Relaxed structures from a DFT study of a stack of Al2O3 on In0.5Ga0.5As(110)

They can include metastable forms and reference structures, such as a clean host or a free molecule. Learned potentials proposed many of the starting structures, and made any amorphous part.

A periodic cell (Al60As54Ga30H4In24O90), relaxed in r2SCAN:
262
Lattice="11.849 0 0 0 12.4576 0 0.4713 -0.3127 30.4117" pbc="T T T"
As 1.658 4.136 0.127
As 1.628 8.243 0.171
As 7.356 8.27 0.174
As 1.637 12.449 0.298
As 7.814 4.153 0.43
Ga 3.096 6.203 0.474
Ga 9.066 1.91 0.649
Ga 8.892 6.464 0.662
Ga 8.933 10.035 0.727
Ga 2.77 2.108 0.85
Ga 2.738 10.308 0.798
As 7.724 12.288 0.795
H 8.533 12.302 2.077
In 0.229 4.137 2.342
In 0.279 8.229 2.427
In 6.117 4.176 2.497
In 6.058 8.22 2.462
In 0.173 12.366 2.486
As 10.49 2.039 2.624
As 4.459 2.127 2.615
As 4.433 6.174 2.571
As 10.442 6.207 2.551
As 10.45 10.25 2.635
As 4.405 10.267 2.594
In 5.844 12.406 2.694
Ga 9.008 2.025 4.645
As 1.696 4.125 4.566
As 7.669 4.112 4.614
Ga 9.043 6.191 4.63
As 1.744 8.225 4.611
As 7.639 8.246 4.577
As 1.734 12.404 4.615
Ga 3.067 2.061 4.687
Ga 3.128 6.161 4.652
Ga 3.074 10.313 4.682
Ga 9 10.319 4.653
As 7.61 12.407 4.663
In 0.13 -0.046 6.689
As 4.448 2.035 6.747
As 10.371 2.02 6.715
In 0.119 4.1 6.665
In 6.071 4.099 6.71
As 4.463 6.164 6.722
As 10.374 6.175 6.714
In 0.119 8.25 6.668
In 6.063 8.238 6.683
As 4.47 10.323 6.712
As 10.375 10.335 6.702
In 6.05 -0.041 6.772
As 1.719 -0.051 8.776
As 7.654 -0.046 8.834
Ga 3.071 2.037 8.817
Ga 9.022 2.026 8.806
As 1.698 4.103 8.771
As 7.656 4.094 8.804
Ga 3.072 6.175 8.766
Ga 9.02 6.174 8.801
As 7.662 8.249 8.768
As 1.708 8.254 8.755
Ga 3.083 10.326 8.757
Ga 9.016 10.335 8.771
As 4.458 6.164 10.808
In 6.056 8.233 10.843
As 4.481 10.323 10.785
As 10.363 10.332 10.835
In 6.038 -0.032 10.908
In 11.977 -0.049 10.864
As 4.435 2.028 10.898
As 10.369 2.026 10.891
In 6.053 4.09 10.889
In 11.982 4.089 10.885
As 10.382 6.169 10.884
In 11.976 8.258 10.854
Ga 8.916 10.354 12.844
As 1.762 -0.087 12.924
As 1.765 4.091 12.95
Ga 3.113 6.171 12.865
As 7.617 8.229 12.947
As 1.759 8.256 12.902
Ga 3.161 10.321 12.853
As 7.59 -0.012 13.011
Ga 3.114 2.005 13.011
Ga 8.983 2.031 12.967
As 7.608 4.11 13.009
Ga 8.999 6.171 12.955
In 11.855 -0.113 14.864
In 11.948 8.326 14.939
As 10.266 10.291 14.853
As 4.575 10.391 14.867
As 10.455 2.047 14.975
In 12.044 4.1 15.041
As 4.381 6.164 14.976
As 10.434 6.172 14.994
In 6.004 8.215 15.036
In 6.005 4.085 15.125
As 4.453 1.998 15.152
In 6.233 -0.007 15.306
Ga 2.617 6.461 16.687
Ga 3.027 10.323 16.735
As 1.608 -0.085 16.923
Ga 8.919 10.27 16.919
Ga 2.801 2.035 17.017
As 7.921 3.84 16.985
Ga 9.019 6.029 17.006
As 1.388 8.495 17.146
As 7.572 8.067 17.166
Ga 9.589 1.778 17.3
As 1.503 4.265 17.323
As 7.81 -0.016 17.439
H 3.995 10.451 17.982
H 7.162 3.987 18.29
O 3.588 6.634 18.328
O 10.328 9.982 18.281
O 10.813 2.812 18.452
O 3.401 1.441 18.9
O 9.975 5.538 18.857
O 10.464 0.478 19.036
O 4.979 4.055 19.139
Al 11.34 4.429 19.089
Al 10.979 11.337 19.199
Al 2.102 0.134 19.288
Al 3.786 5.273 19.4
Al 3.859 7.837 19.582
Al 7.036 8.431 19.613
O 5.159 9.016 19.576
Al 9.737 9.093 19.717
O 8.044 9.862 19.679
O 0.786 11.173 19.73
O 8.76 7.651 19.877
Al 11.165 1.813 19.962
Al 4.021 2.672 19.995
O 6.263 11.553 20.068
O 2.774 4.072 20.237
O 1.105 1.354 20.274
Al 8.998 6.017 20.253
Al 4.85 10.602 20.327
O 3.194 11.271 20.251
O 5.933 2.286 20.415
Al 6.241 4.003 20.395
O 0.709 5.693 20.416
O 2.294 8.357 20.353
O 7.345 5.376 20.537
O 4.515 6.486 20.528
Al 1.879 10.1 20.537
O 10.941 3.597 20.74
O 11.283 8.532 20.662
Al 6.31 0.662 20.761
O 10.064 10.735 20.759
Al 8.095 11.186 20.762
Al 0.783 7.385 20.899
O 8.042 0.512 21.109
O 6.69 7.935 21.388
Al 1.657 4.603 21.499
Al 5.933 6.308 21.609
O 10.666 1.181 21.691
O 3.546 2.134 21.682
Al 1.855 1.774 21.803
O 5.443 4.486 21.921
O 9.823 5.92 21.875
Al 11.171 9.942 21.971
O 5.239 0.4 22.083
O 4.969 10.172 22.102
Al 9.007 1.394 22.233
Al 10.209 4.187 22.247
O 1.18 9.957 22.154
O 7.752 10.47 22.392
O 1.135 3.189 22.532
Al 6.448 9.242 22.545
O 8.741 3.129 22.608
O 2.618 5.429 22.723
O 0.563 7.072 22.713
O 1.414 0.486 22.967
Al 4.819 1.961 23.003
Al 10.622 7.142 23.005
Al 11.466 0.41 23.063
O 5.193 6.583 23.178
O 10.41 8.87 23.175
Al 4.751 11.591 23.239
Al 4.319 5.017 23.343
O 11.026 11.231 23.298
O 8.931 0.423 23.716
O 11.126 4.375 23.731
Al 1.957 9.654 23.716
O 2.885 8.172 23.827
O 6.446 1.953 23.896
Al 1.956 6.611 23.919
Al 7.949 11.369 23.948
Al 7.591 3.289 24.112
O 4.27 3.406 24.055
O 3.201 10.882 24.139
O 4.086 0.722 24.167
O 6.128 8.729 24.181
O 6.25 11.671 24.194
Al 0.463 2.984 24.313
O 11.177 1.546 24.375
Al 4.521 7.642 24.407
Al 2.342 0.555 24.496
O 10.121 6.707 24.629
Al 10.707 10.025 24.596
O 6.927 4.748 24.651
O 3.591 6.019 24.916
O 0.687 9.667 24.911
O 2.058 2.228 24.97
O 8.852 10.255 24.957
Al 9.5 1.264 25.234
Al 5.996 0.65 25.281
Al 11.228 5.328 25.272
O 8.818 2.907 25.351
O 0.9 6.391 25.395
Al 3.69 2.783 25.591
O 12.086 3.833 25.872
Al 6.548 8.509 25.9
O 2.049 -0.211 26.049
O 7.715 0.456 25.967
Al 3.322 11.018 25.978
O 7.518 7.011 26.071
O 4.814 8.175 26.13
Al 9.269 7.03 26.162
O 5.019 1.801 26.346
Al 6.848 5.309 26.283
O 4.929 11.465 26.314
O 10.765 10.319 26.368
Al 3.775 5.605 26.648
O 2.988 3.982 26.75
O 10.19 5.643 26.768
O 2.515 9.703 26.827
Al 0.647 9.944 26.768
Al 8.977 10.097 26.787
O 10.083 1.406 26.885
O 7.129 9.818 26.928
O 5.37 5.43 27.075
Al 1.177 6.817 27.143
Al 8.982 3.047 27.154
Al 1.318 3.665 27.273
O 9.446 8.369 27.29
O 2.895 6.958 27.437
O 7.731 4.309 27.48
Al 3.732 8.561 27.525
O 12.143 8.275 27.582
Al 7.919 0.337 27.733
Al 5.753 10.733 27.701
Al 1.757 0.312 27.832
O 0.941 1.966 27.824
O 0.735 5.273 27.955
O 0.493 11.45 27.963
O 9.073 11.462 27.984
Al 4.963 1.215 28.093
O 3.395 0.555 28.244
Al 11.083 1.848 28.246
O 6.28 -0.123 28.307
O 8.033 1.99 28.272
O 10.401 3.499 28.317
Al 10.85 5.204 28.358
O 4.731 9.582 28.491
Al 10.662 8.25 28.626
Al 10.721 11.476 28.792
Al 6.948 3.326 28.855
O 5.425 2.578 29.036
O 10.508 6.603 29.356
O 10.696 0.703 29.509
O 10.583 9.809 29.495
H 4.642 5.9 29.742

A periodic cell (Al60As54Ga30H4In24O90), relaxed in HSE06:
262
Lattice="11.849 0 0 0 12.4576 0 0.4713 -0.3127 30.4117" pbc="T T T"
As 1.657 4.139 0.15
As 1.632 8.237 0.191
As 7.363 8.262 0.184
As 1.639 12.449 0.309
As 7.816 4.138 0.43
Ga 3.104 6.2 0.49
Ga 9.075 1.905 0.648
Ga 8.902 6.454 0.661
Ga 8.952 10.023 0.726
Ga 2.736 10.306 0.826
As 7.752 12.278 0.827
Ga 2.769 2.108 0.874
H 8.575 12.29 2.102
In 0.235 4.136 2.359
In 0.285 8.223 2.441
In 6.126 4.17 2.501
In 6.071 8.217 2.472
In 0.179 12.367 2.493
As 10.501 2.038 2.625
As 4.473 2.122 2.628
As 4.452 6.171 2.582
As 10.45 6.203 2.556
As 10.465 10.247 2.638
As 4.421 10.264 2.607
In 5.855 12.403 2.697
Ga 9.015 2.023 4.645
As 1.701 4.123 4.577
As 7.673 4.11 4.617
Ga 9.048 6.191 4.633
As 1.748 8.223 4.62
As 7.643 8.246 4.587
As 1.736 12.402 4.621
Ga 3.075 2.058 4.696
Ga 3.137 6.159 4.66
Ga 3.082 10.311 4.691
Ga 9.008 10.319 4.655
As 7.613 12.406 4.666
In 0.136 -0.047 6.693
As 10.382 2.019 6.713
In 0.125 4.1 6.671
In 6.076 4.099 6.709
As 4.475 6.165 6.728
As 10.384 6.175 6.717
In 6.069 8.239 6.69
In 0.124 8.251 6.672
As 4.481 10.324 6.721
As 10.385 10.336 6.705
In 6.057 -0.042 6.774
As 4.459 2.034 6.754
As 1.718 -0.05 8.781
As 7.655 -0.044 8.837
Ga 3.075 2.037 8.822
Ga 9.027 2.026 8.801
As 1.7 4.104 8.775
As 7.657 4.096 8.799
Ga 3.075 6.178 8.769
Ga 9.024 6.175 8.801
As 1.708 8.256 8.758
As 7.662 8.251 8.773
Ga 3.086 10.328 8.764
Ga 9.02 10.337 8.774
As 4.465 6.17 10.81
In 6.059 8.239 10.846
As 4.487 10.327 10.793
As 10.37 10.336 10.84
In 6.04 -0.029 10.908
In 11.981 -0.048 10.868
As 4.441 2.03 10.902
As 10.379 2.028 10.884
In 6.052 4.093 10.876
In 11.985 4.093 10.885
As 10.39 6.172 10.883
In 11.978 8.262 10.852
Ga 8.917 10.358 12.848
As 1.753 -0.083 12.933
Ga 8.983 2.034 12.95
As 1.765 4.097 12.949
Ga 3.113 6.18 12.866
Ga 8.999 6.175 12.948
As 1.757 8.264 12.899
Ga 3.163 10.328 12.862
As 7.587 -0.008 13.012
Ga 3.113 2.006 13.014
As 7.606 4.113 12.989
As 7.614 8.233 12.951
In 11.853 -0.107 14.878
As 10.461 2.058 14.949
In 11.948 8.329 14.931
As 10.272 10.296 14.86
As 4.586 10.395 14.875
In 12.042 4.111 15.032
As 4.38 6.169 14.979
As 10.434 6.179 14.989
In 6.006 8.219 15.04
In 5.993 4.089 15.086
As 4.454 2 15.153
In 6.237 0 15.309
Ga 2.61 6.455 16.694
Ga 3.025 10.306 16.735
As 1.621 -0.09 16.921
Ga 8.932 10.282 16.933
Ga 2.801 2.034 17.024
As 7.892 3.874 16.95
Ga 9.011 6.053 17.001
As 1.376 8.487 17.138
Ga 9.534 1.835 17.239
As 7.571 8.09 17.171
As 1.482 4.255 17.325
As 7.818 0.004 17.439
H 3.977 10.412 18.002
H 7.116 3.991 18.244
O 3.581 6.631 18.334
O 10.327 9.975 18.299
O 10.763 2.788 18.438
O 9.954 5.53 18.848
O 3.391 1.449 18.903
O 10.458 0.451 19.071
O 4.976 4.056 19.146
Al 11.298 4.397 19.06
Al 10.981 11.323 19.222
Al 2.094 0.133 19.29
Al 3.788 5.277 19.409
Al 3.857 7.842 19.578
Al 7.034 8.437 19.622
O 5.159 9.02 19.585
Al 9.732 9.093 19.735
O 8.042 9.864 19.695
O 0.792 11.166 19.734
O 8.755 7.65 19.876
Al 11.149 1.797 19.953
Al 4.014 2.676 19.999
O 6.262 11.559 20.074
O 2.775 4.077 20.237
O 1.095 1.352 20.271
Al 8.993 6.016 20.253
Al 4.851 10.606 20.336
O 3.196 11.271 20.254
O 5.929 2.291 20.425
Al 6.231 4.008 20.407
O 0.722 5.708 20.431
O 2.295 8.362 20.351
O 7.341 5.373 20.54
O 4.518 6.495 20.523
Al 1.885 10.1 20.541
O 10.928 3.594 20.718
O 11.279 8.525 20.679
Al 6.309 0.666 20.769
O 10.064 10.718 20.776
Al 8.092 11.188 20.774
Al 0.789 7.391 20.91
O 8.037 0.512 21.123
O 6.689 7.939 21.395
Al 1.657 4.613 21.495
Al 5.929 6.314 21.608
O 10.663 1.195 21.699
O 3.537 2.135 21.681
Al 1.844 1.782 21.795
O 5.436 4.497 21.922
O 9.826 5.919 21.869
Al 11.177 9.933 21.982
O 5.231 0.404 22.083
O 4.97 10.179 22.109
Al 9.006 1.399 22.238
Al 10.214 4.185 22.235
O 1.185 9.95 22.157
O 7.748 10.474 22.404
O 1.128 3.198 22.52
O 8.741 3.132 22.61
Al 6.446 9.247 22.551
O 2.615 5.43 22.727
O 0.567 7.078 22.722
O 1.406 0.499 22.965
Al 4.811 1.962 23
Al 10.627 7.141 23.003
Al 11.459 0.414 23.063
O 5.186 6.585 23.176
O 10.419 8.869 23.192
Al 4.75 11.598 23.242
Al 4.312 5.021 23.34
O 11.036 11.232 23.298
O 8.936 0.427 23.717
O 11.126 4.375 23.721
Al 1.957 9.657 23.722
O 2.883 8.175 23.835
O 6.441 1.958 23.89
Al 1.957 6.613 23.92
O 4.269 3.409 24.047
Al 7.948 11.379 23.956
Al 7.591 3.288 24.112
O 3.196 10.892 24.136
O 4.081 0.726 24.163
O 6.127 8.722 24.182
O 6.248 11.68 24.192
Al 0.461 2.986 24.299
O 11.175 1.55 24.373
Al 4.518 7.641 24.404
Al 2.338 0.56 24.489
O 10.118 6.697 24.62
Al 10.712 10.033 24.601
O 6.927 4.741 24.658
O 3.588 6.021 24.912
O 0.69 9.68 24.916
O 2.056 2.233 24.961
O 8.863 10.271 24.958
Al 9.5 1.273 25.228
Al 5.995 0.661 25.272
Al 11.229 5.327 25.261
O 8.814 2.907 25.351
O 0.899 6.39 25.392
Al 3.687 2.783 25.579
O 12.086 3.834 25.856
Al 6.546 8.494 25.898
O 2.046 -0.202 26.042
O 7.711 0.46 25.956
Al 3.316 11.028 25.975
O 7.519 7 26.07
O 4.815 8.163 26.123
Al 9.268 7.02 26.151
O 5.008 1.796 26.338
Al 6.844 5.298 26.286
O 4.925 11.461 26.305
O 10.768 10.309 26.375
Al 3.774 5.607 26.642
O 2.986 3.982 26.738
O 10.192 5.637 26.756
O 2.517 9.708 26.822
Al 0.65 9.942 26.77
Al 8.978 10.089 26.781
O 10.079 1.405 26.878
O 7.131 9.807 26.915
O 5.365 5.428 27.07
Al 1.176 6.811 27.139
Al 8.975 3.038 27.154
Al 1.316 3.662 27.252
O 9.445 8.36 27.275
O 2.892 6.959 27.43
O 7.721 4.293 27.483
Al 3.732 8.562 27.51
O 12.146 8.27 27.579
Al 7.916 0.331 27.719
Al 5.753 10.724 27.682
Al 1.755 0.314 27.825
O 0.939 1.97 27.819
O 0.737 5.264 27.945
O 0.495 11.452 27.957
O 9.068 11.457 27.971
Al 4.958 1.198 28.08
O 3.391 0.541 28.242
Al 11.08 1.847 28.236
O 6.28 -0.135 28.291
O 8.037 1.977 28.271
O 10.398 3.497 28.307
Al 10.851 5.199 28.341
O 4.737 9.572 28.471
Al 10.659 8.245 28.611
Al 10.717 11.473 28.774
Al 6.948 3.304 28.855
O 5.43 2.554 29.025
O 10.507 6.596 29.34
O 10.693 0.699 29.493
O 10.577 9.804 29.478
H 4.65 5.897 29.751
